Relaxed crystal structures

Zr3Al3C (Fd-3m), relaxed in r2SCAN:
{"group": "Fd-3m", "origin": 2, "cell": {"a": 12.393}, "sites": [["Zr", "48f", 0.4398, 0.125, 0.125], ["Al", "16c", 0, 0, 0], ["Al", "32e", 0.2095, 0.2095, 0.2095], ["C", "16d", 0.5, 0.5, 0.5]]}

Zr3Ga3C (Fd-3m), relaxed in r2SCAN:
{"group": "Fd-3m", "origin": 2, "cell": {"a": 12.328}, "sites": [["Zr", "48f", 0.4382, 0.125, 0.125], ["Ga", "16c", 0, 0, 0], ["Ga", "32e", 0.2144, 0.2144, 0.2144], ["C", "16d", 0.5, 0.5, 0.5]]}

Ti3Al3C (Fd-3m), relaxed in r2SCAN:
{"group": "Fd-3m", "origin": 2, "cell": {"a": 11.705}, "sites": [["Ti", "48f", 0.4443, 0.125, 0.125], ["Al", "16c", 0, 0, 0], ["Al", "32e", 0.2132, 0.2132, 0.2132], ["C", "16d", 0.5, 0.5, 0.5]]}

Hf3Ga3C (Fd-3m), relaxed in r2SCAN:
{"group": "Fd-3m", "origin": 2, "cell": {"a": 12.185}, "sites": [["Hf", "48f", 0.4392, 0.125, 0.125], ["Ga", "16c", 0, 0, 0], ["Ga", "32e", 0.2152, 0.2152, 0.2152], ["C", "16d", 0.5, 0.5, 0.5]]}

Ti3Ga3C (Fd-3m), relaxed in r2SCAN:
{"group": "Fd-3m", "origin": 2, "cell": {"a": 11.622}, "sites": [["Ti", "48f", 0.4423, 0.125, 0.125], ["Ga", "16c", 0, 0, 0], ["Ga", "32e", 0.2168, 0.2168, 0.2168], ["C", "16d", 0.5, 0.5, 0.5]]}
